Relaxed structures from a DFT study of Ga on Si's site next to interstitial C in Si (Fd-3m)

They can include metastable forms and reference structures, such as a clean host or a free molecule. Learned potentials proposed many of the starting structures, and made any amorphous part.

A periodic cell (CGaSi255, charge -1), relaxed in DD-r2SCAN (8.5% exact exchange):
257
Lattice="-10.8755 10.8755 10.8755 10.8755 -10.8755 10.8755 10.8755 10.8755 -10.8755" pbc="T T T"
Si 9.517 6.797 -6.794
Si 12.223 9.515 -6.823
Si 9.483 12.242 -6.834
Si 13.582 8.145 -5.475
Si 10.828 10.875 -5.498
Si 10.882 5.445 -5.43
Si 5.44 5.479 -5.379
Si 8.153 8.162 -5.439
Si 5.439 16.299 -5.398
Si 9.53 4.093 -4.054
Si 12.243 6.806 -4.075
Si 4.077 9.519 -4.078
Si 9.515 9.52 -4.09
Si 6.795 12.236 -4.08
Si 4.073 14.94 -4.055
Si 4.079 4.1 -4.043
Si 6.808 6.828 -4.042
Si 5.446 2.729 -2.702
Si 10.897 2.742 -2.695
Si 16.318 2.723 -2.724
Si 2.713 5.455 -2.699
Si 8.179 5.46 -2.695
Si 13.622 5.453 -2.722
Si 5.439 8.179 -2.7
Si 10.89 8.184 -2.722
Si 8.16 10.88 -2.724
Si 5.436 13.584 -2.707
Si 2.703 16.3 -2.704
Si 4.079 1.366 -1.352
Si 9.53 1.374 -1.351
Si 14.965 1.369 -1.351
Si 20.387 1.357 -1.352
Si 1.349 4.092 -1.35
Si 6.811 4.093 -1.351
Si 6.807 9.528 -1.351
Si 4.073 12.226 -1.354
Si 6.794 14.95 -1.352
Si 4.069 17.666 -1.353
Si 1.352 20.383 -1.353
Si 12.258 4.114 -1.348
Si 4.077 6.814 -1.348
Si 9.551 6.821 -1.348
Si 5.445 0.008 0.003
Si 10.888 0.007 0.002
Si 16.31 0.002 0.003
Si 2.715 2.728 0
Si 13.607 2.737 0.004
Si 8.192 2.755 0.007
Si 5.444 5.451 0.002
Si 10.97 5.533 0.03
Si 2.711 8.171 0.002
Si 8.174 8.17 0.004
Si 5.439 10.873 0.003
Si 2.707 13.583 0
Si 5.432 16.308 0
Si 2.705 19.019 0.004
Si 14.958 -1.361 1.363
Si 1.353 1.364 1.352
Si 6.817 1.38 1.351
Si 12.246 1.371 1.358
Si 17.659 1.368 1.355
Si 4.078 4.091 1.354
Si 9.571 4.134 1.35
Si 14.96 4.105 1.36
Si 1.345 6.817 1.356
Si 6.808 6.809 1.358
Si 12.377 6.94 1.359
Si 4.076 9.521 1.363
Si 9.542 9.523 1.36
Si 1.346 12.231 1.365
Si 6.805 12.222 1.355
Si 4.073 14.942 1.352
Si 1.334 17.648 1.353
Si 2.714 0.002 2.704
Si 8.166 0.006 2.706
Si 13.601 0.005 2.715
Si 19.009 -0.001 2.699
Si -0.01 2.727 2.706
Si 5.443 2.729 2.706
Si 10.889 2.736 2.714
Si 16.307 2.732 2.72
Si 2.713 5.458 2.701
Si 8.174 5.452 2.714
Si 13.601 5.467 2.725
Si -0.021 8.17 2.717
Si 5.442 8.164 2.715
Si 10.904 8.164 2.725
Si 2.712 10.874 2.722
Si 8.17 10.87 2.72
Si -0.005 13.59 2.736
Si 5.437 13.571 2.699
Si -2.724 16.309 2.736
Si 2.712 16.303 2.707
Si -0.011 19.026 2.707
Si -2.644 10.887 2.836
Si 6.803 14.921 4.042
Si 14.957 -4.086 4.086
Si 6.803 -1.36 4.054
Si 12.245 -1.36 4.068
Si 17.666 -1.36 4.076
Si 4.077 1.366 4.054
Si 9.525 1.368 4.062
Si 14.951 1.367 4.081
Si -4.084 4.088 4.084
Si 1.353 4.1 4.051
Si 6.805 4.088 4.062
Si 12.245 4.092 4.077
Si -1.366 6.806 4.088
Si 4.077 6.808 4.068
Si 9.529 6.808 4.077
Si 14.957 6.774 4.132
Si -4.042 9.504 4.138
Si 1.351 9.52 4.086
Si 6.804 9.514 4.081
Si 12.211 9.519 4.132
Si 4.077 12.229 4.076
Si 1.359 14.956 4.081
Si 4.076 17.661 4.052
Si -1.301 12.245 4.162
Si -4.069 15.013 4.162
Si 8.178 -2.726 5.392
Si 13.594 -2.72 5.437
Si 5.431 -0.007 5.404
Si 10.885 0.003 5.418
Si 16.31 0.003 5.436
Si -2.724 2.723 5.434
Si 2.711 2.741 5.392
Si 8.16 2.723 5.418
Si 13.587 2.723 5.445
Si -0.001 5.443 5.434
Si 5.44 5.448 5.418
Si 10.874 5.437 5.442
Si 2.718 8.157 5.437
Si 8.16 8.15 5.445
Si 5.44 10.873 5.436
Si 2.724 13.592 5.437
Si 5.437 16.267 5.377
Si -2.7 8.153 5.489
Si -5.435 10.879 5.458
Si 0.041 10.879 5.497
Si 10.86 10.878 5.477
Si -2.704 13.609 5.474
Si 6.83 -4.145 6.683
Si 4.064 -1.373 6.743
Si 1.292 1.393 6.683
Si 12.231 -4.074 6.8
Si 9.527 -1.364 6.764
Si 6.792 1.355 6.755
Si 12.222 1.36 6.801
Si -1.361 4.083 6.795
Si 4.073 4.09 6.764
Si 9.509 4.072 6.797
Si -4.074 6.791 6.826
Si 1.363 6.794 6.8
Si 6.797 6.785 6.801
Si 12.229 6.792 6.811
Si -6.795 9.519 6.815
Si -1.339 9.517 6.833
Si 4.08 9.515 6.798
Si 9.501 9.511 6.821
Si -4.074 12.24 6.814
Si 1.39 12.247 6.834
Si 6.798 12.234 6.796
Si 4.081 14.954 6.786
Si 5.446 -2.837 7.987
Si 2.6 0.009 7.987
Si 8.156 -5.438 8.142
Si 8.155 -0.007 8.1
Si 0 2.719 8.142
Si 5.43 2.718 8.1
Si 10.869 -8.152 8.171
Si 10.866 -2.714 8.154
Si 13.587 0.001 8.154
Si 10.841 2.699 8.169
Si -2.715 5.432 8.171
Si 2.723 5.429 8.154
Si 8.136 5.404 8.169
Si 10.862 8.141 8.171
Si -5.44 8.155 8.172
Si 0.017 8.152 8.176
Si 5.438 8.15 8.154
Si -8.159 10.874 8.172
Si -2.71 10.884 8.174
Si 2.74 10.878 8.175
Si 8.145 10.874 8.169
Si 6.81 -1.508 9.303
Si 3.929 1.373 9.303
Si 6.808 -6.801 9.511
Si 4.134 -4.069 9.475
Si 9.492 -4.059 9.517
Si 12.224 -1.352 9.514
Si 1.368 -1.303 9.475
Si 9.466 1.337 9.531
Si -1.364 1.371 9.511
Si 6.774 4.028 9.531
Si 1.378 4.055 9.517
Si 12.21 4.06 9.523
Si -1.346 6.787 9.526
Si 4.085 6.787 9.514
Si 9.497 6.773 9.523
Si -4.073 9.517 9.524
Si 1.375 9.516 9.527
Si 6.787 9.512 9.522
Si 5.164 -0.273 10.346
Ga 2.952 -2.485 10.825
Si 8.156 -8.157 10.875
Si 5.45 -5.436 10.852
Si 10.859 -5.42 10.874
Si 8.117 -2.694 10.875
Si 0.001 0.013 10.852
Si 10.858 -0.001 10.878
Si 8.049 2.612 10.934
Si -2.72 2.719 10.875
Si 2.743 2.68 10.875
Si 0.017 5.421 10.874
Si 5.436 5.421 10.878
Si 10.832 5.395 10.89
Si 2.732 8.149 10.877
Si 8.145 8.145 10.876
Si -2.71 8.153 10.876
Si 10.87 10.871 10.876
C 5.545 0.108 12.006
Si 9.505 -6.786 12.233
Si 6.782 -4.072 12.235
Si 9.486 -1.336 12.244
Si 1.365 1.345 12.235
Si 4.101 4.049 12.244
Si 9.455 4.018 12.246
Si -1.349 4.068 12.233
Si -4.075 6.791 12.228
Si 1.378 6.784 12.231
Si 6.793 6.784 12.241
Si -6.8 9.514 12.227
Si -1.348 9.517 12.229
Si 9.503 9.511 12.228
Si 4.326 -1.111 12.529
Si 6.756 1.319 12.493
Si 8.149 -5.424 13.596
Si 0.013 2.712 13.596
Si -2.711 5.429 13.581
Si 2.731 5.417 13.593
Si 5.435 8.15 13.597
Si -5.437 8.152 13.58
Si 0.019 8.152 13.577
Si 5.474 -2.765 13.687
Si 2.672 0.036 13.687
Si 5.449 2.795 13.711
Si -1.339 6.791 14.927
Si -1.351 1.354 14.96
Si 4.066 1.397 15.013
Si 1.368 4.072 14.964
Si 2.718 -2.719 16.34
Si -2.715 2.715 16.309
Si 0.004 5.437 16.31
Si 2.715 2.739 16.364
Si 1.353 1.365 17.701
Si -1.355 4.077 17.671

A periodic cell (CGaSi255, net moment 1 μB), relaxed in r2SCAN:
257
Lattice="-10.8885 10.8885 10.8885 10.8885 -10.8885 10.8885 10.8885 10.8885 -10.8885" pbc="T T T"
Si 10.877 8.169 -8.165
Si 8.174 10.897 -8.168
Si 9.489 6.832 -6.808
Si 12.243 9.525 -6.801
Si 6.802 14.965 -6.801
Si 6.963 9.686 -6.565
Si 10.861 5.46 -5.452
Si 13.605 8.166 -5.44
Si 5.443 16.328 -5.44
Si 5.435 5.375 -5.334
Si 8.235 8.175 -5.334
Si 5.452 10.958 -5.334
Si 9.52 4.09 -4.081
Si 12.239 6.806 -4.081
Si 4.083 14.962 -4.081
Si 4.072 4.028 -4.007
Si 6.806 6.804 -4.044
Si 4.081 9.529 -4.044
Si 9.582 9.538 -4.007
Si 6.815 12.305 -4.007
Si 5.448 2.686 -2.673
Si 10.886 2.724 -2.725
Si 2.712 5.435 -2.689
Si 8.171 5.44 -2.698
Si 13.606 5.441 -2.725
Si 5.444 8.167 -2.691
Si 10.924 8.163 -2.673
Si 2.717 10.894 -2.698
Si 8.175 10.898 -2.689
Si 5.44 13.647 -2.673
Si 9.537 1.359 -1.357
Si 12.251 4.074 -1.357
Si 17.69 4.079 -1.366
Si 14.97 6.803 -1.364
Si 4.08 17.693 -1.364
Si 4.079 1.335 -1.332
Si 1.351 4.074 -1.341
Si 6.81 4.074 -1.341
Si 4.079 6.802 -1.34
Si 9.536 6.8 -1.341
Si 1.351 9.533 -1.341
Si 6.808 9.531 -1.34
Si 4.077 12.259 -1.341
Si 2.718 2.712 0.012
Si 8.177 2.712 0.01
Si 13.619 2.706 -0.002
Si 19.051 2.714 -0.005
Si -0.011 5.441 0.012
Si 5.446 5.438 0.012
Si 10.899 5.433 0.01
Si 16.329 5.438 -0.004
Si 2.715 8.169 0.012
Si 8.172 8.164 0.012
Si -0.011 10.9 0.01
Si 5.441 10.895 0.012
Si 2.71 13.622 0.01
Si 2.715 19.052 -0.004
Si 12.336 1.275 1.37
Si 1.352 1.353 1.364
Si 6.811 1.351 1.366
Si 17.685 1.353 1.354
Si 9.563 4.047 1.369
Si 4.082 4.076 1.367
Si 14.975 4.072 1.359
Si 1.353 6.805 1.367
Si 6.815 6.795 1.368
Si 12.259 6.799 1.366
Si 4.072 9.538 1.368
Si 9.534 9.528 1.367
Si 1.324 12.286 1.369
Si 6.805 12.257 1.367
Si 4.076 14.982 1.366
Si 1.349 17.698 1.359
Si 5.444 -2.722 2.727
Si 10.898 -2.725 2.724
Si 13.759 -0.149 2.69
Si 2.716 -0.01 2.72
Si 8.176 -0.008 2.723
Si 0 2.723 2.725
Si 5.447 2.713 2.721
Si 10.945 2.666 2.715
Si 16.335 2.712 2.724
Si 2.721 5.444 2.721
Si 8.188 5.422 2.718
Si 13.619 5.434 2.723
Si -0.01 8.17 2.721
Si 5.444 8.167 2.719
Si 10.897 8.163 2.721
Si 2.699 10.911 2.718
Si 8.166 10.889 2.721
Si 5.44 13.62 2.721
Si -0.057 13.668 2.715
Si 2.711 16.342 2.723
Ga 16.332 -2.722 3.474
Si 4.078 -4.077 4.082
Si 9.533 -4.08 4.088
Si 6.81 -1.367 4.082
Si 12.287 -1.387 4.081
Si 4.081 1.349 4.074
Si 9.549 1.344 4.08
Si 14.997 1.323 4.081
Si -1.357 1.366 4.086
Si 1.36 4.083 4.078
Si 6.814 4.073 4.076
Si 12.266 4.062 4.08
Si -1.374 6.804 4.074
Si 4.083 6.806 4.076
Si 9.537 6.796 4.076
Si 1.35 9.537 4.076
Si 6.804 9.527 4.076
Si -1.379 12.272 4.08
Si 4.073 12.26 4.076
Si 1.339 14.989 4.08
Si 14.813 -4.241 4.324
Si 5.444 -5.432 5.434
Si 8.171 -2.721 5.449
Si 5.443 -0.012 5.434
Si 10.915 -0.015 5.436
Si 2.719 2.711 5.428
Si 8.179 2.71 5.431
Si 13.626 2.696 5.436
Si -0.012 5.442 5.428
Si 5.448 5.439 5.428
Si 10.9 5.431 5.431
Si -2.735 8.166 5.434
Si 2.716 8.171 5.428
Si 8.172 8.162 5.428
Si -5.444 10.894 5.449
Si -0.013 10.902 5.431
Si 5.439 10.895 5.428
Si -2.738 13.638 5.436
Si 2.708 13.624 5.431
Si 10.887 -5.443 5.454
Si 0 -0.001 5.454
Si -2.724 2.723 5.454
Si 13.541 -2.731 5.555
Si 9.524 -6.806 6.806
Si 6.805 -4.081 6.806
Si 4.082 -1.362 6.806
Si 9.536 -1.361 6.807
Si 6.81 1.345 6.784
Si 1.363 1.362 6.806
Si 12.256 1.355 6.808
Si -1.361 4.086 6.806
Si 4.083 4.069 6.775
Si 9.534 4.076 6.791
Si -4.085 6.805 6.806
Si 1.346 6.806 6.775
Si 6.808 6.802 6.786
Si 12.265 6.8 6.784
Si -6.804 9.528 6.806
Si -1.378 9.533 6.784
Si 4.079 9.531 6.786
Si 9.541 9.527 6.775
Si -4.084 12.26 6.807
Si 1.353 12.257 6.791
Si 6.804 12.264 6.775
Si 4.077 14.988 6.784
Si 12.194 -4.093 6.882
Si 5.441 2.701 8.129
Si 2.704 5.427 8.112
Si 8.171 5.439 8.142
Si -0.023 8.164 8.129
Si 5.444 8.167 8.137
Si 10.91 8.169 8.129
Si 2.716 10.894 8.142
Si 8.183 10.906 8.112
Si 5.446 13.633 8.129
Si 10.888 -8.166 8.167
Si 8.163 -5.444 8.169
Si 5.444 -2.722 8.167
Si 10.851 -2.718 8.215
Si 2.724 0 8.169
Si 8.17 0.004 8.164
Si -0.001 2.722 8.167
Si 10.89 2.721 8.163
Si -2.723 5.447 8.169
Si 13.606 5.44 8.164
Si -5.445 8.167 8.167
Si -8.167 10.886 8.169
Si -2.719 10.893 8.164
Si 6.806 -1.358 9.525
Si -1.353 1.37 9.548
Si 4.086 1.365 9.522
Si 9.524 1.371 9.531
Si 6.808 4.049 9.474
Si 1.364 4.087 9.516
Si 12.239 4.086 9.531
Si -1.358 6.809 9.522
Si 4.058 6.781 9.454
Si 9.561 6.802 9.474
Si -4.081 9.529 9.525
Si 1.326 9.531 9.474
Si 12.245 9.524 9.522
Si 6.829 9.552 9.454
Si 9.523 12.246 9.516
Si 4.079 12.284 9.474
Si 9.501 -4.086 9.556
Si 1.387 -1.358 9.556
Si -4.081 4.11 9.556
Si 5.411 5.391 10.784
Si 2.668 8.134 10.784
Si 8.219 8.199 10.784
Si 5.476 10.942 10.784
Si 2.74 -2.725 10.904
Si 8.148 -2.719 10.904
Si 0.01 0.004 10.901
Si 5.447 0.006 10.885
Si -2.719 2.733 10.901
Si 2.724 2.731 10.884
Si 8.156 2.738 10.887
Si 0.008 5.447 10.884
Si -5.448 5.463 10.904
Si 10.872 5.454 10.887
Si -2.717 8.17 10.885
Si -5.442 10.871 10.904
Si 0.015 10.879 10.887
Si 10.88 10.886 10.884
Si 6.687 6.924 11.994
Si 4.201 9.409 11.994
Si 6.801 1.373 12.248
Si 4.09 4.091 12.242
Si 1.368 6.813 12.242
Si -1.35 9.524 12.248
Si 9.519 9.52 12.242
Si 9.518 -6.813 12.253
Si 6.792 -4.087 12.254
Si 4.095 -1.357 12.254
Si 9.516 -1.354 12.254
Si 1.369 1.369 12.253
Si -1.354 4.092 12.253
Si 9.44 4.17 12.258
Si -4.08 6.818 12.254
Si -6.81 9.515 12.254
C 5.444 8.167 12.465
Si 8.155 -5.45 13.608
Si 5.444 -2.722 13.615
Si 2.732 0.006 13.608
Si 8.157 0.011 13.612
Si -0.002 2.721 13.613
Si 5.441 2.733 13.612
Si 2.713 5.436 13.609
Si -2.717 5.455 13.608
Si 8.017 5.593 13.578
Si 4.089 -4.088 14.97
Si 1.373 -1.36 14.963
Si 6.799 -1.356 14.97
Si -1.362 1.361 14.966
Si 4.085 1.368 14.976
Si -4.083 4.096 14.963
Si 1.355 4.078 14.974
Si 6.778 4.122 14.969
Si 2.733 -2.722 16.323
Si 0.011 0.003 16.317
Si -2.72 2.734 16.317
Si 2.723 2.722 16.342
Si 1.36 1.359 17.695

A periodic cell (CGaSi255, charge -1), relaxed in r2SCAN:
257
Lattice="-10.8885 10.8885 10.8885 10.8885 -10.8885 10.8885 10.8885 10.8885 -10.8885" pbc="T T T"
Si 9.528 6.805 -6.802
Si 12.237 9.526 -6.831
Si 9.494 12.256 -6.842
Si 13.599 8.155 -5.481
Si 10.841 10.889 -5.504
Si 5.447 5.485 -5.386
Si 10.895 5.451 -5.436
Si 8.163 8.172 -5.445
Si 5.446 16.318 -5.405
Si 9.541 4.098 -4.059
Si 12.258 6.814 -4.08
Si 4.082 9.53 -4.083
Si 9.527 9.531 -4.094
Si 6.803 12.251 -4.084
Si 4.078 14.957 -4.06
Si 4.084 4.105 -4.048
Si 6.816 6.836 -4.047
Si 5.452 2.732 -2.705
Si 10.91 2.745 -2.699
Si 16.337 2.726 -2.728
Si 2.716 5.462 -2.703
Si 8.189 5.466 -2.699
Si 13.638 5.46 -2.725
Si 5.446 8.189 -2.703
Si 10.903 8.194 -2.725
Si 8.17 10.893 -2.728
Si 5.442 13.6 -2.71
Si 2.706 16.32 -2.708
Si 4.084 1.367 -1.354
Si 9.542 1.376 -1.353
Si 14.983 1.371 -1.353
Si 20.411 1.359 -1.354
Si 1.35 4.097 -1.352
Si 6.819 4.098 -1.353
Si 6.815 9.539 -1.353
Si 4.078 12.24 -1.355
Si 6.802 14.968 -1.354
Si 4.073 17.687 -1.355
Si 1.353 20.407 -1.355
Si 12.272 4.119 -1.349
Si 4.082 6.822 -1.35
Si 9.563 6.829 -1.349
Si 5.452 0.008 0.003
Si 10.901 0.007 0.002
Si 16.329 0.002 0.003
Si 2.718 2.732 0
Si 13.623 2.741 0.004
Si 8.201 2.758 0.007
Si 5.45 5.457 0.002
Si 10.983 5.539 0.029
Si 2.714 8.181 0.002
Si 8.184 8.179 0.004
Si 5.445 10.886 0.003
Si 2.71 13.6 0
Si 5.439 16.328 0
Si 2.708 19.041 0.004
Si 14.976 -1.363 1.364
Si 1.354 1.365 1.354
Si 6.825 1.381 1.352
Si 12.261 1.373 1.359
Si 17.68 1.37 1.356
Si 4.083 4.095 1.355
Si 9.582 4.139 1.352
Si 14.978 4.109 1.362
Si 1.347 6.825 1.357
Si 6.816 6.818 1.359
Si 12.39 6.947 1.36
Si 4.081 9.532 1.364
Si 9.553 9.535 1.362
Si 1.347 12.246 1.367
Si 6.813 12.236 1.356
Si 4.078 14.96 1.354
Si 1.335 17.669 1.354
Si 2.717 0.002 2.708
Si 8.175 0.006 2.709
Si 13.617 0.005 2.719
Si 19.031 0 2.702
Si -0.01 2.73 2.709
Si 5.449 2.732 2.709
Si 10.902 2.74 2.717
Si 16.326 2.736 2.723
Si 2.717 5.464 2.705
Si 8.183 5.458 2.717
Si 13.617 5.474 2.728
Si -0.021 8.179 2.72
Si 5.448 8.173 2.719
Si 10.917 8.174 2.728
Si 2.715 10.887 2.725
Si 8.179 10.883 2.723
Si -0.005 13.606 2.739
Si 5.443 13.588 2.702
Si -2.727 16.328 2.739
Si 2.715 16.322 2.711
Si -0.011 19.049 2.711
Si -2.647 10.899 2.838
Si 6.811 14.939 4.047
Si 14.975 -4.091 4.091
Si 6.811 -1.362 4.059
Si 12.259 -1.362 4.072
Si 17.687 -1.362 4.081
Si 4.081 1.368 4.059
Si 9.537 1.369 4.066
Si 14.969 1.369 4.086
Si -4.089 4.093 4.089
Si 1.354 4.105 4.056
Si 6.813 4.093 4.066
Si 12.26 4.097 4.082
Si -1.368 6.814 4.093
Si 4.082 6.816 4.072
Si 9.541 6.816 4.082
Si 14.974 6.782 4.137
Si -4.047 9.516 4.143
Si 1.353 9.531 4.091
Si 6.812 9.525 4.086
Si 12.225 9.531 4.137
Si 4.082 12.244 4.081
Si 1.36 14.973 4.086
Si 4.081 17.682 4.057
Si -1.303 12.26 4.167
Si -4.074 15.031 4.167
Si 8.188 -2.73 5.399
Si 13.611 -2.723 5.443
Si 5.437 -0.007 5.411
Si 10.898 0.003 5.425
Si 16.33 0.003 5.442
Si -2.727 2.726 5.44
Si 2.714 2.745 5.399
Si 8.17 2.726 5.424
Si -0.001 5.449 5.441
Si 10.887 5.444 5.448
Si 5.446 5.454 5.424
Si 2.721 8.167 5.443
Si 5.447 10.886 5.442
Si 2.727 13.608 5.443
Si 5.444 16.286 5.384
Si 13.604 2.726 5.451
Si -2.703 8.162 5.495
Si 8.17 8.16 5.451
Si -5.442 10.892 5.465
Si 0.04 10.892 5.503
Si 10.873 10.891 5.484
Si -2.708 13.626 5.481
Si 6.838 -4.15 6.691
Si 1.294 1.395 6.691
Si 12.246 -4.079 6.808
Si 4.069 -1.375 6.752
Si 9.539 -1.366 6.772
Si 6.8 1.357 6.762
Si 12.237 1.362 6.809
Si -1.363 4.088 6.803
Si 4.078 4.095 6.772
Si 9.521 4.077 6.805
Si -4.079 6.799 6.834
Si 1.364 6.803 6.808
Si 6.805 6.793 6.809
Si 12.244 6.8 6.819
Si -6.803 9.53 6.823
Si -1.34 9.529 6.841
Si 4.085 9.527 6.806
Si 9.513 9.523 6.829
Si 6.806 12.248 6.804
Si -4.078 12.255 6.823
Si 1.391 12.261 6.842
Si 4.086 14.972 6.794
Si 5.452 -2.84 7.997
Si 2.604 0.009 7.997
Si 8.165 -0.006 8.109
Si 5.437 2.722 8.109
Si 10.882 -8.162 8.181
Si 8.166 -5.444 8.151
Si 10.88 -2.717 8.163
Si 13.604 0.001 8.164
Si -0.001 2.722 8.151
Si 10.855 2.702 8.178
Si -2.718 5.438 8.181
Si 2.727 5.436 8.163
Si 8.146 5.411 8.178
Si -5.447 8.165 8.182
Si 0.017 8.161 8.186
Si 5.444 8.16 8.164
Si 10.875 8.151 8.181
Si -8.169 10.887 8.182
Si -2.713 10.897 8.183
Si 2.744 10.891 8.185
Si 8.155 10.887 8.179
Si 6.82 -1.509 9.314
Si 3.935 1.376 9.314
Si 6.816 -6.809 9.523
Si 4.139 -4.073 9.487
Si 9.504 -4.064 9.528
Si 12.239 -1.354 9.526
Si 1.37 -1.305 9.487
Si 9.477 1.339 9.543
Si -1.366 1.372 9.523
Si 6.782 4.034 9.543
Si 1.38 4.06 9.528
Si 12.224 4.065 9.534
Si -1.348 6.795 9.537
Si 4.09 6.795 9.526
Si 9.508 6.781 9.534
Si -4.078 9.528 9.535
Si 1.377 9.527 9.539
Si 6.795 9.523 9.533
Si 5.169 -0.275 10.356
Ga 2.955 -2.489 10.839
Si 8.166 -8.166 10.888
Si 5.457 -5.442 10.865
Si 10.871 -5.427 10.887
Si 8.128 -2.698 10.888
Si 0.001 0.013 10.865
Si 10.871 -0.001 10.891
Si 8.059 2.615 10.947
Si -2.723 2.723 10.888
Si 2.746 2.684 10.888
Si 0.017 5.428 10.887
Si 5.442 5.428 10.891
Si 10.845 5.401 10.903
Si -2.713 8.163 10.889
Si 2.736 8.159 10.89
Si 8.155 8.155 10.889
Si 10.883 10.884 10.889
C 5.55 0.107 12.02
Si 9.517 -6.794 12.248
Si 6.79 -4.077 12.25
Si 1.366 1.347 12.25
Si -1.35 4.073 12.248
Si -4.08 6.799 12.242
Si 1.38 6.792 12.246
Si -6.808 9.525 12.242
Si -1.349 9.528 12.244
Si 9.515 9.523 12.243
Si 9.498 -1.338 12.258
Si 9.467 4.023 12.26
Si 4.106 4.054 12.258
Si 6.801 6.792 12.255
Si 4.328 -1.115 12.543
Si 6.764 1.32 12.508
Si 8.159 -5.431 13.613
Si 0.013 2.715 13.613
Si -2.715 5.435 13.598
Si 2.734 5.424 13.609
Si -5.443 8.162 13.596
Si 0.019 8.162 13.593
Si 5.442 8.16 13.614
Si 5.481 -2.769 13.703
Si 2.675 0.037 13.703
Si 5.454 2.798 13.727
Si -1.34 6.799 14.944
Si -1.352 1.356 14.978
Si 4.071 1.398 15.031
Si 1.369 4.077 14.981
Si -2.718 2.718 16.328
Si 0.004 5.444 16.329
Si 2.721 -2.723 16.36
Si 2.718 2.742 16.384
Si 1.354 1.366 17.722
Si -1.357 4.082 17.692
